Relaxed structures from a DFT study of these cases, among others:
- the (210) surface of TiSi (Pnma)
- the (101) surface of TiSi (Pnma)
- the (111) surface of TiSi (Pnma)
- the (110) surface of TiSi (Pnma)
- the (001) surface of TiSi (Pnma)
- the (010) surface of TiSi (Pnma)
- the (100) surface of TiSi (Pnma)
- the (011) surface of TiSi (Pnma)

They can include metastable forms and reference structures, such as a clean host or a free molecule. Learned potentials proposed many of the starting structures, and made any amorphous part.

A slab (22 Si and 20 Ti atoms), relaxed in rev-vdW-DF2 with the first 8 atoms held:
42
Lattice="3.6318 0 0 0 11.9279 0 0 0 27" pbc="T T F"
Si 2.724 1.463 11.771
Si 2.724 8.29 12.335
Ti 2.724 3.945 12.371
Ti 0.908 6.564 12.927
Ti 2.724 10.924 13.034
Ti 0.908 1.615 13.59
Si 0.908 9.198 13.626
Si 0.908 4.097 14.19
Si 0.908 3.505 5.913
Si 2.724 5.011 6.147
Si 2.724 11.926 6.75
Ti 2.724 7.395 7.047
Ti 2.724 2.596 7.567
Ti 0.908 10.123 7.586
Si 0.908 0.809 8.075
Ti 0.908 5.195 8.143
Si 0.908 7.668 8.735
Si 2.724 9.193 9.06
Si 2.724 4.114 9.598
Ti 2.724 11.683 9.632
Ti 0.908 2.366 10.157
Ti 2.724 6.742 10.306
Si 0.908 5.016 10.894
Ti 0.908 9.369 10.867
Si 0.908 11.846 11.454
Si 2.724 5.642 14.507
Si 2.724 0.545 15.067
Ti 2.724 8.12 15.094
Ti 0.908 10.747 15.655
Ti 2.724 3.195 15.804
Ti 0.908 5.806 16.329
Si 0.908 1.448 16.363
Si 0.908 8.297 16.901
Si 2.724 9.821 17.226
Ti 2.724 0.367 17.818
Si 2.724 4.753 17.886
Ti 0.908 2.966 18.394
Ti 2.724 7.367 18.375
Ti 0.908 10.096 18.913
Si 0.908 5.564 19.21
Si 0.908 0.551 19.813
Si 2.724 2.057 20.048

A slab (20 Si and 20 Ti atoms), relaxed in rev-vdW-DF2 with the first 8 atoms held:
40
Lattice="3.6318 0 0 0 11.9279 0 0 0 27" pbc="T T F"
Si 2.724 1.463 11.46
Si 2.724 8.29 12.023
Ti 2.724 3.945 12.06
Ti 0.908 6.564 12.615
Ti 2.724 10.924 12.723
Ti 0.908 1.615 13.278
Si 0.908 9.198 13.315
Si 0.908 4.097 13.878
Si 2.724 4.893 6.029
Si 2.724 0.048 6.424
Ti 2.724 7.315 6.711
Ti 2.724 2.642 7.266
Ti 0.908 10.151 7.266
Si 0.908 0.871 7.738
Ti 0.908 5.178 7.84
Si 0.908 7.672 8.409
Si 2.724 9.197 8.728
Si 2.724 4.112 9.322
Ti 2.724 11.698 9.289
Ti 0.908 2.374 9.865
Ti 2.724 6.747 9.994
Ti 0.908 9.363 10.544
Si 0.908 5.021 10.594
Si 0.908 11.843 11.133
Si 2.724 5.645 14.205
Si 2.724 0.54 14.744
Ti 2.724 8.125 14.794
Ti 0.908 10.741 15.344
Ti 2.724 3.187 15.473
Si 0.908 1.448 16.016
Ti 0.908 5.79 16.049
Si 0.908 8.292 16.61
Si 2.724 9.817 16.929
Ti 2.724 0.383 17.498
Si 2.724 4.689 17.6
Ti 0.908 2.919 18.072
Ti 2.724 7.337 18.072
Ti 0.908 10.174 18.627
Si 0.908 5.512 18.914
Si 0.908 0.668 19.309

A slab (22 Si and 24 Ti atoms), relaxed in rev-vdW-DF2 with the first 8 atoms held:
46
Lattice="6.175 0 0 -4.039 7.1512 0 0 0 28" pbc="T T F"
Ti 4.986 0.792 12.045
Si 2.059 5.418 12.296
Ti -2.141 7.062 12.442
Si 2.893 2.196 13.082
Si -1.029 2.979 13.394
Ti -0.034 5.264 14.034
Si 1.941 6.908 14.18
Ti 3.053 4.383 14.431
Si 1.713 3.373 5.996
Ti -0.127 1.723 6.204
Ti 2.756 0.911 6.579
Si 4 3.131 6.701
Ti 2.918 5.574 6.774
Ti -0.179 4.654 7.173
Si 0.786 6.953 7.545
Si 0.861 0.54 8.114
Ti 1.893 2.847 8.637
Si -2.294 4.468 8.821
Ti 4.95 1.976 9.028
Ti -1.138 6.737 9.333
Si -0.052 4.192 9.638
Ti 1.897 5.865 9.742
Si 0.753 1.004 10.42
Si 3.014 1.774 10.714
Ti -2.172 4.061 11.362
Si -0.191 5.707 11.498
Ti 0.92 3.18 11.762
Ti 0.944 1.995 14.713
Si -1.984 6.619 14.977
Ti 4.036 1.114 15.114
Si -1.15 3.401 15.761
Si 1.111 4.171 16.056
Ti 2.103 6.461 16.734
Si 1.915 0.982 16.838
Ti -1.037 5.589 17.143
Ti 3.088 3.199 17.447
Si 4.157 0.707 17.655
Ti -0.029 2.328 17.838
Si 1.003 4.634 18.362
Si -2.961 5.372 18.93
Ti 2.042 0.52 19.302
Ti 1.084 6.752 19.7
Si 4.038 2.042 19.774
Ti -0.892 4.261 19.896
Ti 1.991 3.451 20.272
Si 0.151 1.802 20.48

A slab (22 Si and 22 Ti atoms), relaxed in rev-vdW-DF2 with the first 8 atoms held:
44
Lattice="6.175 0 0 -4.039 7.1512 0 0 0 28" pbc="T T F"
Ti 4.986 0.792 11.899
Si 2.059 5.418 12.149
Ti -2.141 7.062 12.296
Si 2.893 2.196 12.935
Si -1.029 2.979 13.248
Ti -0.034 5.264 13.888
Si 1.941 6.908 14.034
Ti 3.053 4.383 14.285
Si 1.73 3.191 5.969
Ti 2.827 0.864 6.404
Si 4.001 3.151 6.681
Ti 2.898 5.548 6.72
Ti -0.147 4.708 7.046
Si 0.803 6.969 7.451
Si 0.812 0.711 7.796
Ti 1.911 2.885 8.564
Si -2.282 4.486 8.72
Ti 4.934 1.987 8.922
Ti -1.169 6.753 9.18
Si -0.047 4.204 9.5
Ti 1.909 5.879 9.591
Si 0.767 0.999 10.231
Si 3.008 1.768 10.58
Ti -2.166 4.055 11.229
Si -0.192 5.715 11.347
Ti 0.918 3.174 11.617
Ti 0.946 2 14.566
Si -1.983 6.611 14.836
Ti 4.03 1.12 14.954
Si -1.144 3.407 15.603
Si 1.097 4.175 15.952
Ti 2.091 6.446 16.592
Si 1.911 0.971 16.684
Ti -1.006 5.573 17.004
Ti 3.105 3.188 17.261
Si 4.146 0.689 17.463
Ti -0.047 2.289 17.619
Si 1.052 4.463 18.387
Si -2.978 5.357 18.733
Ti 2.012 0.466 19.137
Si 4.038 2.023 19.502
Ti 1.102 6.778 19.463
Ti -0.963 4.31 19.779
Si 0.135 1.984 20.214

A slab (20 Si and 22 Ti atoms), relaxed in rev-vdW-DF2 with the first 8 atoms held:
42
Lattice="6.175 0 0 -4.039 7.1512 0 0 0 27" pbc="T T F"
Ti 4.986 0.792 11.648
Si 2.059 5.418 11.899
Ti -2.141 7.062 12.045
Si 2.893 2.196 12.685
Si -1.029 2.979 12.997
Ti -0.034 5.264 13.637
Si 1.941 6.908 13.783
Ti 3.053 4.383 14.034
Ti 2.884 0.691 6.228
Si 3.815 3.101 6.478
Ti -3.068 5.619 6.467
Ti -0.384 4.794 6.773
Si 0.875 6.901 7.218
Si 0.83 0.76 7.535
Ti 1.899 2.885 8.324
Si -2.319 4.468 8.493
Ti 4.941 1.977 8.652
Ti -1.165 6.746 8.923
Si -0.057 4.216 9.217
Ti 1.924 5.877 9.358
Si 0.767 1.001 9.984
Si 3.013 1.765 10.328
Ti -2.167 4.05 10.979
Si -0.19 5.708 11.094
Ti 0.915 3.176 11.353
Ti 0.949 1.998 14.329
Si -1.985 6.618 14.588
Ti 4.031 1.124 14.703
Si -1.149 3.41 15.354
Si 1.097 4.173 15.698
Ti 2.077 6.449 16.324
Si 1.921 0.958 16.465
Ti -1.01 5.58 16.759
Ti 3.098 3.198 17.03
Si 4.183 0.707 17.188
Ti -0.035 2.29 17.358
Si 1.034 4.415 18.146
Si -3.05 5.424 18.464
Ti 2.248 0.381 18.908
Si 4.224 2.073 19.204
Ti 0.894 6.707 19.214
Ti -1.02 4.484 19.454

A slab (20 Si and 20 Ti atoms), relaxed in rev-vdW-DF2 with the first 8 atoms held:
40
Lattice="6.175 0 0 -4.039 7.1512 0 0 0 27" pbc="T T F"
Ti 4.986 0.792 11.356
Si 2.059 5.418 11.607
Ti -2.141 7.062 11.753
Si 2.893 2.196 12.393
Si -1.029 2.979 12.706
Ti -0.034 5.264 13.345
Si 1.941 6.908 13.492
Ti 3.053 4.383 13.742
Si 3.88 3.13 6.266
Ti 2.732 5.439 6.299
Ti -0.152 4.625 6.6
Si 0.721 6.968 6.875
Si 0.815 0.677 7.22
Ti 1.884 2.926 8.023
Si -2.268 4.471 8.212
Ti 4.946 1.983 8.373
Ti -1.185 6.732 8.623
Si -0.055 4.194 9.012
Ti 1.908 5.852 9.053
Si 0.763 0.991 9.671
Si 3.008 1.764 10.013
Ti -2.167 4.048 10.698
Si -0.193 5.719 10.821
Ti 0.928 3.165 11.085
Ti 0.936 2.01 14.013
Si -1.982 6.607 14.277
Ti 4.031 1.127 14.4
Si -1.144 3.411 15.085
Si 1.101 4.184 15.427
Ti 2.092 6.474 16.046
Si 1.919 0.981 16.086
Ti -0.99 5.594 16.475
Ti 3.093 3.192 16.725
Si 4.132 0.704 16.887
Ti -0.02 2.248 17.075
Si 1.049 4.498 17.879
Si -2.896 5.358 18.223
Ti 2.016 0.551 18.498
Si 4.159 2.045 18.833
Ti 1.268 6.887 18.799

A slab (20 Si and 18 Ti atoms), relaxed in rev-vdW-DF2 with the first 8 atoms held:
38
Lattice="6.175 0 0 -4.039 7.1512 0 0 0 26" pbc="T T F"
Ti 4.986 0.792 11.105
Si 2.059 5.418 11.356
Ti -2.141 7.062 11.502
Si 2.893 2.196 12.142
Si -1.029 2.979 12.455
Ti -0.034 5.264 13.095
Si 1.941 6.908 13.241
Ti 3.053 4.383 13.492
Si 3.827 3.097 5.974
Ti -0.099 4.509 6.314
Si 0.72 6.94 6.688
Si 0.816 0.559 7.065
Si -2.328 4.596 7.739
Ti 1.907 2.859 7.773
Ti 4.946 1.972 8.12
Ti -1.173 6.748 8.428
Si -0.088 4.193 8.734
Ti 1.888 5.874 8.842
Si 0.754 0.998 9.442
Si 3.017 1.774 9.772
Ti -2.174 4.054 10.402
Si -0.195 5.702 10.57
Ti 0.929 3.17 10.834
Ti 0.935 2.005 13.763
Si -1.98 6.624 14.027
Ti 4.038 1.121 14.195
Si -1.153 3.401 14.825
Si 1.11 4.177 15.155
Ti 2.112 6.452 15.755
Si 1.952 0.982 15.863
Ti -1.002 5.578 16.169
Ti 3.093 3.203 16.476
Ti -0.044 2.316 16.823
Si 4.192 0.58 16.857
Si 1.049 4.615 17.531
Si -2.895 5.384 17.909
Ti 1.963 0.664 18.283
Si 4.212 2.077 18.622

A slab (18 Si and 18 Ti atoms), relaxed in rev-vdW-DF2 with the first 8 atoms held:
36
Lattice="6.175 0 0 -4.039 7.1512 0 0 0 26" pbc="T T F"
Ti 4.986 0.792 10.959
Si 2.059 5.418 11.21
Ti -2.141 7.062 11.356
Si 2.893 2.196 11.996
Si -1.029 2.979 12.309
Ti -0.034 5.264 12.948
Si 1.941 6.908 13.095
Ti 3.053 4.383 13.345
Ti 0.087 4.656 6.293
Si 0.733 7.053 6.531
Si 0.832 0.649 6.911
Si -2.286 4.466 7.476
Ti 1.84 2.905 7.749
Ti 4.98 1.998 8.037
Ti -1.188 6.719 8.246
Si -0.127 4.215 8.636
Ti 1.921 5.83 8.624
Si 0.76 0.969 9.306
Si 3.02 1.761 9.625
Ti -2.177 4.061 10.255
Si -0.196 5.72 10.432
Ti 0.933 3.165 10.678
Ti 0.932 2.01 13.626
Si -1.979 6.606 13.873
Ti 4.041 1.113 14.049
Si -1.156 3.414 14.679
Si 1.104 4.206 14.999
Si 1.991 0.96 15.669
Ti 2.079 6.496 15.681
Ti -0.986 5.606 16.058
Ti 3.059 3.177 16.267
Ti 0.024 2.27 16.556
Si 4.149 0.709 16.829
Si 1.032 4.526 17.394
Si -2.908 5.273 17.773
Ti 1.776 0.518 18.011

A slab (18 Si and 18 Ti atoms, net moment 1.9 μB), relaxed in rev-vdW-DF2 with the first 8 atoms held:
36
Lattice="6.175 0 0 -4.039 7.1512 0 0 0 26" pbc="T T F"
Ti 4.986 0.792 10.959
Si 2.059 5.418 11.21
Ti -2.141 7.062 11.356
Si 2.893 2.196 11.996
Si -1.029 2.979 12.309
Ti -0.034 5.264 12.948
Si 1.941 6.908 13.095
Ti 3.053 4.383 13.345
Ti 0.098 4.646 6.284
Si 0.732 7.05 6.541
Si 0.828 0.649 6.909
Si -2.282 4.461 7.477
Ti 1.833 2.906 7.743
Ti 4.974 1.995 8.042
Ti -1.192 6.721 8.25
Si -0.128 4.217 8.634
Ti 1.923 5.833 8.625
Si 0.758 0.971 9.306
Si 3.017 1.758 9.629
Ti -2.179 4.058 10.251
Si -0.196 5.719 10.431
Ti 0.932 3.166 10.677
Ti 0.932 2.009 13.628
Si -1.979 6.607 13.873
Ti 4.043 1.116 14.054
Si -1.153 3.417 14.675
Si 1.106 4.204 14.998
Si 1.992 0.958 15.671
Ti 2.077 6.493 15.679
Ti -0.983 5.604 16.055
Ti 3.065 3.179 16.261
Ti 0.031 2.269 16.562
Si 4.146 0.714 16.827
Si 1.035 4.525 17.395
Si -2.906 5.276 17.763
Ti 1.765 0.528 18.02

A slab (22 Si and 20 Ti atoms), relaxed in rev-vdW-DF2 with the first 8 atoms held:
42
Lattice="6.175 0 0 -4.039 7.1512 0 0 0 27" pbc="T T F"
Si 3.01 1.772 11.669
Ti -2.17 4.057 12.309
Si -0.195 5.702 12.455
Ti 0.917 3.176 12.706
Ti 4.986 0.792 12.997
Si 2.059 5.418 13.248
Ti -2.141 7.062 13.394
Si 2.893 2.196 14.034
Si -1.42 5.845 6.053
Si 0.77 6.591 6.294
Si 1.718 3.253 6.966
Ti -0.219 1.637 7.08
Ti 2.818 0.843 7.471
Ti 2.824 5.563 7.637
Si 3.978 3.11 7.694
Ti -0.179 4.683 8.026
Si 0.754 6.96 8.687
Si 0.874 0.553 9.03
Ti 1.894 2.85 9.621
Si -2.304 4.475 9.735
Ti 4.956 1.991 10.013
Ti -1.185 6.732 10.325
Si -0.062 4.218 10.561
Ti 1.92 5.853 10.711
Si 0.751 0.998 11.364
Si -1.023 2.97 14.338
Ti -0.056 5.266 14.991
Si 1.926 6.9 15.142
Ti 3.048 4.387 15.378
Ti 0.947 1.976 15.69
Si -2.008 6.644 15.967
Ti 4.009 1.117 16.081
Si -1.147 3.414 16.672
Si 1.109 4.158 17.016
Ti 2.042 6.435 17.677
Si 1.924 0.857 18.009
Ti -0.961 5.554 18.065
Ti 3.084 3.124 18.231
Ti -0.055 2.329 18.623
Si 4.184 0.713 18.737
Si 1.093 4.528 19.408
Si -2.891 5.273 19.649

A slab (20 Si and 20 Ti atoms), relaxed in rev-vdW-DF2 with the first 8 atoms held:
40
Lattice="6.175 0 0 -4.039 7.1512 0 0 0 27" pbc="T T F"
Si 3.01 1.772 11.356
Ti -2.17 4.057 11.996
Si -0.195 5.702 12.142
Ti 0.917 3.176 12.393
Ti 4.986 0.792 12.685
Si 2.059 5.418 12.935
Ti -2.141 7.062 13.082
Si 2.893 2.196 13.721
Si 0.719 6.583 6.074
Si 1.679 3.226 6.678
Ti -0.25 1.621 6.807
Ti 2.841 0.829 7.157
Si 3.961 3.141 7.338
Ti 2.763 5.555 7.391
Ti -0.17 4.697 7.737
Si 0.757 6.965 8.399
Si 0.901 0.548 8.714
Ti 1.884 2.85 9.311
Si -2.312 4.474 9.431
Ti 4.958 2.001 9.687
Ti -1.184 6.728 10.011
Si -0.069 4.211 10.255
Ti 1.914 5.846 10.395
Si 0.754 1 11.047
Si -1.026 2.968 14.03
Ti -0.051 5.273 14.682
Si 1.932 6.908 14.822
Ti 3.048 4.392 15.066
Ti 0.945 1.967 15.391
Si -1.999 6.646 15.647
Ti 4.019 1.118 15.767
Si -1.174 3.42 16.364
Si 1.107 4.155 16.679
Ti 2.034 6.423 17.341
Si 1.941 0.827 17.74
Ti -0.899 5.565 17.686
Ti 3.061 3.138 17.92
Ti -0.022 2.347 18.271
Si 4.224 0.742 18.398
Si 1.145 4.536 19.004

A slab (20 Si and 24 Ti atoms), relaxed in rev-vdW-DF2 with the first 8 atoms held:
44
Lattice="4.9941 0 0 0 9.7607 0 0 0 26" pbc="T T F"
Ti 1.855 3.474 11.346
Ti 0.642 8.355 11.346
Si 0.733 1.161 11.488
Si 1.764 6.042 11.488
Si 4.261 0.201 13.136
Si 3.23 5.081 13.136
Ti 4.352 2.768 13.278
Ti 3.139 7.649 13.278
Ti 4.466 1.062 6.258
Ti 3.024 5.932 6.259
Si 1.919 1.755 6.435
Si 0.578 6.635 6.435
Ti 0.678 4.013 6.65
Ti 1.817 8.896 6.65
Si 3.152 0.716 8.307
Ti 3.173 3.3 8.322
Si 4.339 5.597 8.308
Ti 4.318 8.18 8.323
Ti 0.614 1.285 8.878
Ti 1.883 6.165 8.878
Si 0.773 3.84 9.102
Si 1.724 8.72 9.102
Si 4.25 2.891 10.686
Si 3.241 7.772 10.686
Ti 3.14 0.583 10.855
Ti 4.352 5.464 10.856
Ti 1.855 0.779 13.768
Ti 0.643 5.659 13.768
Si 1.753 3.351 13.937
Si 0.744 8.231 13.938
Si 3.27 2.403 15.521
Si 4.222 7.283 15.521
Ti 4.38 0.078 15.746
Ti 3.112 4.958 15.746
Si 1.842 0.646 16.316
Ti 0.676 2.942 16.3
Si 0.656 5.526 16.316
Ti 1.821 7.823 16.301
Ti 3.176 2.228 17.973
Ti 4.316 7.108 17.974
Si 4.417 4.488 18.188
Si 3.076 9.368 18.188
Ti 0.529 0.305 18.365
Ti 1.971 5.185 18.364

A slab (24 Si and 24 Ti atoms), relaxed in rev-vdW-DF2 with the first 8 atoms held:
48
Lattice="4.9941 0 0 0 9.7607 0 0 0 28" pbc="T T F"
Si 4.261 2.904 12.642
Si 3.23 7.784 12.642
Ti 3.139 0.591 12.784
Ti 4.352 5.471 12.784
Ti 1.855 3.474 13.278
Ti 0.642 8.355 13.278
Si 0.733 1.161 13.42
Si 1.764 6.042 13.42
Si 1.858 4.314 6.041
Si 0.638 9.198 6.041
Ti 1.789 1.706 6.207
Ti 0.72 6.591 6.207
Si 3.395 3.36 7.542
Si 4.097 8.24 7.54
Ti 4.402 1.032 7.975
Ti 3.091 5.912 7.975
Ti 0.711 4.011 8.428
Ti 1.787 8.891 8.428
Si 1.813 1.716 8.63
Si 0.684 6.597 8.63
Si 3.243 0.709 10.224
Si 4.249 5.589 10.224
Ti 3.146 3.287 10.325
Ti 4.345 8.168 10.325
Ti 0.646 1.292 10.864
Ti 1.852 6.173 10.864
Si 0.734 3.858 10.994
Si 1.763 8.738 10.994
Si 4.26 0.208 15.068
Si 3.231 5.088 15.068
Ti 4.349 2.773 15.198
Ti 3.143 7.653 15.198
Ti 1.849 0.779 15.737
Ti 0.649 5.659 15.738
Si 1.751 3.357 15.838
Si 0.746 8.237 15.838
Si 3.182 2.35 17.432
Si 4.311 7.23 17.432
Ti 4.284 0.055 17.634
Ti 3.208 4.936 17.634
Ti 0.594 3.034 18.088
Ti 1.905 7.915 18.088
Si 1.6 0.707 18.52
Si 0.899 5.588 18.522
Ti 3.205 2.362 19.855
Ti 4.278 7.239 19.855
Si 4.357 4.631 20.022
Si 3.137 9.514 20.021

A slab (24 Si and 20 Ti atoms), relaxed in rev-vdW-DF2 with the first 8 atoms held:
44
Lattice="4.9941 0 0 0 9.7607 0 0 0 27" pbc="T T F"
Si 4.261 2.904 12.5
Si 3.23 7.784 12.5
Ti 3.139 0.591 12.642
Ti 4.352 5.471 12.642
Ti 1.855 3.474 13.136
Ti 0.642 8.355 13.136
Si 0.733 1.161 13.278
Si 1.764 6.042 13.278
Si 0.988 0.089 6.293
Si 1.509 4.97 6.293
Si 3.081 3.344 7.482
Si 4.41 8.224 7.482
Ti 4.238 1.011 7.848
Ti 3.252 5.891 7.848
Si 1.673 1.555 8.235
Si 0.824 6.436 8.235
Ti 0.485 3.847 8.321
Ti 2.011 8.727 8.321
Si 3.166 0.718 10.079
Si 4.324 5.598 10.079
Ti 3.123 3.295 10.2
Ti 4.368 8.175 10.2
Ti 0.604 1.266 10.692
Ti 1.893 6.147 10.692
Si 0.736 3.831 10.855
Si 1.761 8.712 10.855
Si 4.259 0.233 14.924
Si 3.233 5.114 14.923
Ti 4.39 2.798 15.086
Ti 3.101 7.679 15.086
Ti 1.871 0.77 15.578
Ti 0.626 5.65 15.578
Si 1.828 3.347 15.699
Si 0.67 8.227 15.699
Ti 4.509 0.218 17.457
Si 3.321 2.509 17.544
Ti 2.983 5.098 17.457
Si 4.171 7.39 17.544
Ti 0.755 3.054 17.931
Ti 1.742 7.934 17.93
Si 1.913 0.721 18.296
Si 0.584 5.601 18.296
Si 4.006 3.975 19.486
Si 3.485 8.855 19.486

A slab (24 Si and 24 Ti atoms), relaxed in rev-vdW-DF2 with the first 8 atoms held:
48
Lattice="4.9941 0 0 0 9.7607 0 0 0 26" pbc="T T F"
Ti 0.642 1.296 11.488
Ti 1.855 6.177 11.488
Si 0.733 3.864 11.63
Si 1.764 8.744 11.63
Si 4.261 2.904 13.278
Si 3.23 7.784 13.278
Ti 3.139 0.591 13.42
Ti 4.352 5.471 13.42
Si 4.231 1.24 5.875
Si 3.259 6.121 5.875
Ti 4.383 3.744 6.296
Ti 3.107 8.625 6.296
Si 1.824 4.337 6.539
Si 0.672 9.218 6.539
Ti 1.84 1.762 6.715
Ti 0.656 6.643 6.715
Si 3.165 3.413 8.44
Si 4.325 8.293 8.441
Ti 4.347 1.105 8.545
Ti 3.145 5.985 8.545
Ti 0.619 3.985 9.029
Ti 1.877 8.865 9.029
Si 1.749 1.661 9.225
Si 0.748 6.542 9.224
Si 3.238 0.712 10.845
Si 4.253 5.592 10.845
Ti 3.14 3.281 11.007
Ti 4.351 8.161 11.007
Ti 1.854 3.487 13.901
Ti 0.644 8.367 13.901
Si 0.741 1.175 14.063
Si 1.756 6.056 14.063
Si 4.246 0.226 15.683
Si 3.246 5.106 15.683
Ti 4.374 2.783 15.879
Ti 3.117 7.663 15.879
Ti 1.85 0.783 16.363
Ti 0.647 5.663 16.363
Si 1.828 3.355 16.467
Si 0.668 8.235 16.467
Ti 4.337 0.125 18.193
Ti 3.153 5.005 18.193
Si 3.169 2.43 18.369
Si 4.321 7.311 18.369
Ti 0.61 3.023 18.612
Ti 1.886 7.904 18.612
Si 1.734 0.647 19.032
Si 0.762 5.527 19.032
